Relaxed structures: Fm-3m TiN(100) on P4/nmm LiOH(001)

5 cells of TiN(100) on 4 of LiOH(001), with [031] along [100]; the film is strained by +4.7% and +4.7% in the plane and −1.8% along its normal. The learned potential PET-MAD placed the film on the substrate, for up to three pairs of terminations. DFT then relaxed up to 6 Å on each side of the interface, with the rest of the substrate held and the rest of the film rigid, and the same atoms of each slab alone.

The interface (40 H, 40 Li, 30 N, 40 O and 30 Ti atoms), relaxed in r2SCAN+rVV10:
180
Lattice="7.0091 0 0 0 7.0091 0 0 0 44.8" pbc="T T F"
H 0 1.744 6.527
H 3.504 1.744 6.527
H 0 5.248 6.527
H 3.504 5.248 6.527
O 0.003 1.748 7.483
O 3.508 1.748 7.483
O 0.003 5.253 7.483
O 3.508 5.253 7.483
Li 1.754 1.75 8.323
Li 5.258 1.75 8.323
Li 0.002 3.501 8.325
Li 3.506 3.501 8.325
Li 1.754 5.254 8.323
Li 5.258 5.254 8.323
Li 0.002 7.006 8.325
Li 3.506 7.006 8.325
O 1.756 3.502 9.167
O 5.26 3.502 9.167
O 1.756 7.006 9.167
O 5.26 7.006 9.167
H 1.742 3.493 10.127
H 5.246 3.493 10.127
H 1.742 6.997 10.127
H 5.246 6.997 10.127
H 3.496 1.746 10.603
H 7.001 1.746 10.603
H 3.496 5.251 10.603
H 7.001 5.251 10.603
O 0 1.752 11.563
O 3.505 1.752 11.563
O 0 5.257 11.563
O 3.505 5.257 11.563
Li 0 0 12.405
Li 3.505 0 12.405
Li 1.752 1.752 12.405
Li 5.257 1.752 12.405
Li 0 3.505 12.405
Li 3.505 3.505 12.405
Li 1.752 5.257 12.405
Li 5.257 5.257 12.405
O 1.752 0 13.248
O 5.257 0 13.248
O 1.752 3.505 13.248
O 5.257 3.505 13.248
H 1.752 0 14.211
H 5.257 0 14.211
H 1.752 3.505 14.211
H 5.257 3.505 14.211
H 0 1.752 14.686
H 3.505 1.752 14.686
H 0 5.257 14.686
H 3.505 5.257 14.686
O 0 1.752 15.649
O 3.505 1.752 15.649
O 0 5.257 15.649
O 3.505 5.257 15.649
Li 0 0 16.492
Li 3.505 0 16.492
Li 1.752 1.752 16.492
Li 5.257 1.752 16.492
Li 0 3.505 16.492
Li 3.505 3.505 16.492
Li 1.752 5.257 16.492
Li 5.257 5.257 16.492
O 1.752 0 17.334
O 5.257 0 17.334
O 1.752 3.505 17.334
O 5.257 3.505 17.334
H 1.752 0 18.298
H 5.257 0 18.298
H 1.752 3.505 18.298
H 5.257 3.505 18.298
H 0 1.752 18.772
H 3.505 1.752 18.772
H 0 5.257 18.772
H 3.505 5.257 18.772
O 0 1.752 19.736
O 3.505 1.752 19.736
O 0 5.257 19.736
O 3.505 5.257 19.736
Li 0 0 20.578
Li 3.505 0 20.578
Li 1.752 1.752 20.578
Li 5.257 1.752 20.578
Li 0 3.505 20.578
Li 3.505 3.505 20.578
Li 1.752 5.257 20.578
Li 5.257 5.257 20.578
O 1.752 0 21.42
O 5.257 0 21.42
O 1.752 3.505 21.42
O 5.257 3.505 21.42
H 1.746 0.011 22.381
H 5.269 0.007 22.381
H 1.744 3.5 22.381
H 5.262 3.495 22.381
H 3.52 1.776 22.933
H 6.98 1.779 22.944
H 3.521 5.246 22.871
H 6.974 5.24 22.933
O 3.506 5.256 23.831
O 3.507 1.766 23.893
O 6.991 1.766 23.904
O 6.987 5.253 23.894
Li 3.505 0.002 24.649
Li 1.746 5.268 24.647
Li 0.007 0.021 24.747
Li 1.728 1.78 24.747
Li 3.491 3.515 24.676
Li 5.241 5.255 24.679
Li 5.266 1.741 24.778
Li 6.977 3.491 24.779
O 1.811 0.057 25.549
O 5.171 3.447 25.621
O 1.688 3.584 25.577
O 5.307 6.946 25.59
H 4.787 0.135 26.398
H 2.195 3.412 26.398
H 5.365 3.992 26.415
H 1.632 6.583 26.381
N 4.173 0.399 28.089
N 7.002 1.803 28.07
N 2.811 3.211 28.094
N 5.595 4.63 28.093
N 1.397 5.992 28.09
Ti 2.078 1.108 28.188
Ti 4.907 2.496 28.173
Ti 0.687 3.893 28.184
Ti 3.493 5.313 28.244
Ti 6.308 6.722 28.178
N 2.092 1.102 30.145
N 4.896 2.506 30.141
N 0.692 3.907 30.144
N 6.298 6.71 30.142
Ti 4.214 0.425 30.183
Ti 6.995 1.806 30.177
Ti 2.784 3.185 30.185
Ti 5.617 4.593 30.183
N 3.494 5.309 30.163
Ti 1.368 6.023 30.185
Ti 2.089 1.112 32.229
Ti 4.902 2.496 32.227
Ti 0.681 3.903 32.228
Ti 3.496 5.307 32.235
Ti 6.306 6.716 32.229
N 4.196 0.4 32.259
N 6.999 1.804 32.257
N 2.793 3.208 32.26
N 5.595 4.608 32.259
N 1.394 6.01 32.26
Ti 4.193 0.402 34.322
N 2.095 1.104 34.304
Ti 6.997 1.804 34.322
N 4.899 2.506 34.304
Ti 2.791 3.206 34.322
N 0.693 3.908 34.304
Ti 5.595 4.607 34.322
N 3.497 5.309 34.304
Ti 1.39 6.009 34.322
N 6.3 6.711 34.304
N 4.197 0.402 36.398
Ti 2.093 1.101 36.379
N 7 1.803 36.398
Ti 4.897 2.503 36.379
N 2.795 3.205 36.398
Ti 0.692 3.905 36.379
N 5.598 4.607 36.398
Ti 3.495 5.307 36.379
N 1.393 6.009 36.398
Ti 6.299 6.709 36.379
Ti 4.197 0.4 38.337
Ti 7.001 1.802 38.337
Ti 2.796 3.204 38.337
Ti 5.599 4.606 38.337
Ti 1.394 6.007 38.337
N 2.096 1.104 38.48
N 4.9 2.506 38.48
N 0.695 3.908 38.48
N 3.498 5.309 38.48
N 6.302 6.711 38.48

The strained slab of Fm-3m TiN(100) alone (30 N and 30 Ti atoms), relaxed in r2SCAN+rVV10:
60
Lattice="7.0091 0 0 0 7.0091 0 0 0 24" pbc="T T F"
N 4.189 0.414 6.79
N 6.993 1.816 6.79
N 2.788 3.218 6.79
N 5.591 4.62 6.79
N 1.386 6.022 6.79
Ti 2.086 1.114 6.932
Ti 4.89 2.516 6.932
Ti 0.684 3.918 6.932
Ti 3.488 5.32 6.932
Ti 6.292 6.721 6.932
Ti 4.189 0.414 8.907
N 2.086 1.115 8.87
Ti 6.992 1.816 8.907
N 4.89 2.517 8.87
Ti 2.787 3.218 8.907
N 0.684 3.918 8.87
Ti 5.591 4.62 8.907
N 3.488 5.32 8.87
Ti 1.385 6.021 8.907
N 6.292 6.722 8.87
N 4.189 0.414 10.983
Ti 2.086 1.115 10.953
N 6.993 1.816 10.983
Ti 4.89 2.517 10.953
N 2.787 3.218 10.983
Ti 0.684 3.919 10.953
N 5.591 4.62 10.983
Ti 3.488 5.321 10.953
N 1.385 6.022 10.983
Ti 6.292 6.723 10.953
Ti 4.187 0.414 13.045
N 2.089 1.116 13.027
Ti 6.991 1.816 13.045
N 4.892 2.518 13.027
Ti 2.785 3.218 13.045
N 0.687 3.92 13.027
Ti 5.589 4.62 13.045
N 3.49 5.322 13.027
Ti 1.383 6.022 13.045
N 6.294 6.723 13.027
N 4.19 0.414 15.121
Ti 2.087 1.114 15.102
N 6.994 1.816 15.121
Ti 4.891 2.516 15.102
N 2.788 3.218 15.121
Ti 0.685 3.917 15.102
N 5.592 4.62 15.121
Ti 3.489 5.319 15.102
N 1.387 6.021 15.121
Ti 6.293 6.721 15.102
Ti 4.191 0.412 17.059
Ti 6.995 1.814 17.059
Ti 2.789 3.216 17.059
Ti 5.593 4.618 17.059
Ti 1.387 6.02 17.059
N 2.09 1.116 17.202
N 4.894 2.518 17.202
N 0.688 3.92 17.202
N 3.492 5.322 17.202
N 6.295 6.724 17.202
